Relaxed surfaces of Zn2SnGeN4 (Pmn21)

Miller indices refer to the conventional cell with roughly a = 6.5 Å, b = 5.7 Å, c = 5.3 Å. A slab's termination, or an adsorbate's site, needn't be the most stable one. Unless it was free, the lattice is the bulk crystal's, which may come from another functional.

A (010) slab with O added as an adsorbate (4 Ge, 16 N, 1 O, 4 Sn and 8 Zn atoms), relaxed in r2SCAN+rVV10 with the first 20 atoms held:
33
Lattice="5.3222 0 0 0 6.4715 0 0 0 23.7629" pbc="T T F"
N 3.33 1.717 5.916
N 3.33 4.754 5.916
Zn 5.228 1.646 6.157
Zn 5.228 4.825 6.157
Sn 2.712 0 6.815
N 0.85 3.236 6.803
Ge 2.724 3.236 6.753
N 0.643 0 6.986
N 3.291 3.236 8.586
Sn 0.032 3.236 8.744
Ge 0.02 0 8.789
N 3.492 0 8.769
N 0.676 1.507 9.664
Zn 2.713 1.623 9.662
Zn 2.713 4.848 9.662
N 0.676 4.964 9.664
Zn 0.052 1.613 11.601
N 3.337 1.728 11.599
N 3.337 4.743 11.599
Zn 0.052 4.859 11.601
Sn 2.7 0.006 12.53
N 0.842 3.233 12.485
Ge 2.695 3.231 12.486
N 0.64 0.013 12.697
N 3.305 3.221 14.273
Sn 0.063 3.259 14.424
N 3.509 6.425 14.435
Ge 0.046 6.403 14.503
Zn 2.578 4.857 15.148
Zn 3.002 1.588 15.425
N 0.68 4.935 15.373
N 0.295 1.507 15.513
O 1.395 1.546 16.42

A (010) slab with O added as an adsorbate (4 Ge, 16 N, 1 O, 4 Sn and 8 Zn atoms), relaxed in r2SCAN+rVV10 with the first 20 atoms held:
33
Lattice="5.3222 0 0 0 6.4715 0 0 0 23.7629" pbc="T T F"
N 3.33 1.717 5.916
N 3.33 4.754 5.916
Zn 5.228 1.646 6.157
Zn 5.228 4.825 6.157
Sn 2.712 0 6.815
N 0.85 3.236 6.803
Ge 2.724 3.236 6.753
N 0.643 0 6.986
N 3.291 3.236 8.586
Sn 0.032 3.236 8.744
Ge 0.02 0 8.789
N 3.492 0 8.769
N 0.676 1.507 9.664
Zn 2.713 1.623 9.662
Zn 2.713 4.848 9.662
N 0.676 4.964 9.664
Zn 0.052 1.613 11.601
N 3.337 1.728 11.599
N 3.337 4.743 11.599
Zn 0.052 4.859 11.601
Ge 2.675 3.234 12.443
N 0.849 3.236 12.506
Sn 2.685 6.47 12.551
N 0.616 0.006 12.688
N 3.519 3.513 14.108
Ge 0.033 0.039 14.507
N 3.492 0.091 14.489
Sn 0.191 3.289 14.498
Zn 2.5 1.434 15.437
N 0.609 1.527 15.393
N 0.655 5.038 15.395
Zn 2.559 5.095 15.366
O 3.124 3.231 15.548

A (010) slab with S added as an adsorbate (4 Ge, 16 N, 1 S, 4 Sn and 8 Zn atoms), relaxed in r2SCAN+rVV10 with the first 20 atoms held:
33
Lattice="5.3222 0 0 0 6.4715 0 0 0 23.7629" pbc="T T F"
N 3.33 1.717 5.916
N 3.33 4.754 5.916
Zn 5.228 1.646 6.157
Zn 5.228 4.825 6.157
Sn 2.712 0 6.815
N 0.85 3.236 6.803
Ge 2.724 3.236 6.753
N 0.643 0 6.986
N 3.291 3.236 8.586
Sn 0.032 3.236 8.744
Ge 0.02 0 8.789
N 3.492 0 8.769
N 0.676 1.507 9.664
Zn 2.713 1.623 9.662
Zn 2.713 4.848 9.662
N 0.676 4.964 9.664
Zn 0.052 1.613 11.601
N 3.337 1.728 11.599
N 3.337 4.743 11.599
Zn 0.052 4.859 11.601
Sn 2.718 0.009 12.54
N 0.835 3.229 12.505
Ge 2.693 3.228 12.489
N 0.653 0.021 12.694
N 3.298 3.185 14.268
Sn 0.044 3.252 14.441
N 3.523 6.444 14.447
Ge 0.063 6.398 14.481
Zn 2.617 4.843 15.127
N 0.715 4.933 15.341
N 0.667 1.49 15.403
Zn 2.849 1.575 15.516
S 4.833 1.704 16.839

A (010) slab (4 Ge, 16 N, 4 Sn and 8 Zn atoms), relaxed in r2SCAN+rVV10 with the first 20 atoms held:
32
Lattice="5.3222 0 0 0 6.4715 0 0 0 23.7629" pbc="T T F"
N 3.33 1.717 5.916
N 3.33 4.754 5.916
Zn 5.228 1.646 6.157
Zn 5.228 4.825 6.157
Sn 2.712 0 6.815
N 0.85 3.236 6.803
Ge 2.724 3.236 6.753
N 0.643 0 6.986
N 3.291 3.236 8.586
Sn 0.032 3.236 8.744
Ge 0.02 0 8.789
N 3.492 0 8.769
N 0.676 1.507 9.664
Zn 2.713 1.623 9.662
Zn 2.713 4.848 9.662
N 0.676 4.964 9.664
Zn 0.052 1.613 11.601
N 3.337 1.728 11.599
N 3.337 4.743 11.599
Zn 0.052 4.859 11.601
Sn 2.693 0 12.518
N 0.832 3.236 12.493
Ge 2.681 3.236 12.473
N 0.631 0.001 12.677
N 3.304 3.236 14.276
Sn 0.051 3.239 14.445
Ge 0.062 0.002 14.508
N 3.511 0.001 14.46
Zn 2.567 1.591 15.104
Zn 2.568 4.882 15.104
N 0.669 1.522 15.345
N 0.67 4.955 15.344

A (010) slab (4 Ge, 16 N, 4 Sn and 8 Zn atoms), relaxed in HSE06+D4 with the first 20 atoms held:
32
Lattice="5.3222 0 0 0 6.4715 0 0 0 23.7629" pbc="T T F"
N 3.33 1.717 5.916
N 3.33 4.754 5.916
Zn 5.228 1.646 6.157
Zn 5.228 4.825 6.157
Sn 2.712 0 6.815
N 0.85 3.236 6.803
Ge 2.724 3.236 6.753
N 0.643 0 6.986
N 3.291 3.236 8.586
Sn 0.032 3.236 8.744
Ge 0.02 0 8.789
N 3.492 0 8.769
N 0.676 1.507 9.664
Zn 2.713 1.623 9.662
Zn 2.713 4.848 9.662
N 0.676 4.964 9.664
Zn 0.052 1.613 11.601
N 3.337 1.728 11.599
N 3.337 4.743 11.599
Zn 0.052 4.859 11.601
Sn 2.699 0 12.497
N 0.841 3.236 12.486
Ge 2.685 3.236 12.463
N 0.65 0 12.66
N 3.319 3.236 14.254
N 3.519 0 14.421
Sn 0.056 3.236 14.418
Ge 0.068 0 14.475
Zn 2.578 1.588 15.079
Zn 2.578 4.883 15.079
N 0.674 1.522 15.298
N 0.674 4.95 15.298

A (010) slab with O added as an adsorbate (4 Ge, 16 N, 1 O, 4 Sn and 8 Zn atoms), relaxed in HSE06+D4 with the first 20 atoms held:
33
Lattice="5.3222 0 0 0 6.4715 0 0 0 23.7629" pbc="T T F"
N 3.33 1.717 5.916
N 3.33 4.754 5.916
Zn 5.228 1.646 6.157
Zn 5.228 4.825 6.157
Sn 2.712 0 6.815
N 0.85 3.236 6.803
Ge 2.724 3.236 6.753
N 0.643 0 6.986
N 3.291 3.236 8.586
Sn 0.032 3.236 8.744
Ge 0.02 0 8.789
N 3.492 0 8.769
N 0.676 1.507 9.664
Zn 2.713 1.623 9.662
Zn 2.713 4.848 9.662
N 0.676 4.964 9.664
Zn 0.052 1.613 11.601
N 3.337 1.728 11.599
N 3.337 4.743 11.599
Zn 0.052 4.859 11.601
Sn 2.704 0.005 12.508
N 0.851 3.232 12.481
Ge 2.699 3.231 12.474
N 0.659 0.013 12.678
N 3.322 3.225 14.246
Sn 0.066 3.264 14.396
N 3.518 6.424 14.393
Ge 0.051 6.405 14.466
Zn 2.59 4.86 15.121
N 0.687 4.936 15.318
N 0.31 1.513 15.447
Zn 3.017 1.586 15.389
O 1.394 1.549 16.359

A (010) slab with S added as an adsorbate (4 Ge, 16 N, 1 S, 4 Sn and 8 Zn atoms), relaxed in HSE06+D4 with the first 20 atoms held:
33
Lattice="5.3222 0 0 0 6.4715 0 0 0 23.7629" pbc="T T F"
N 3.33 1.717 5.916
N 3.33 4.754 5.916
Zn 5.228 1.646 6.157
Zn 5.228 4.825 6.157
Sn 2.712 0 6.815
N 0.85 3.236 6.803
Ge 2.724 3.236 6.753
N 0.643 0 6.986
N 3.291 3.236 8.586
Sn 0.032 3.236 8.744
Ge 0.02 0 8.789
N 3.492 0 8.769
N 0.676 1.507 9.664
Zn 2.713 1.623 9.662
Zn 2.713 4.848 9.662
N 0.676 4.964 9.664
Zn 0.052 1.613 11.601
N 3.337 1.728 11.599
N 3.337 4.743 11.599
Zn 0.052 4.859 11.601
Sn 2.72 0.008 12.517
N 0.845 3.228 12.498
Ge 2.696 3.229 12.476
N 0.669 0.02 12.677
N 3.314 3.194 14.243
Sn 0.047 3.253 14.412
Ge 0.065 6.399 14.447
N 3.53 6.439 14.407
Zn 2.623 4.845 15.112
N 0.715 4.932 15.294
N 0.657 1.491 15.359
Zn 2.854 1.574 15.459
S 4.849 1.7 16.788
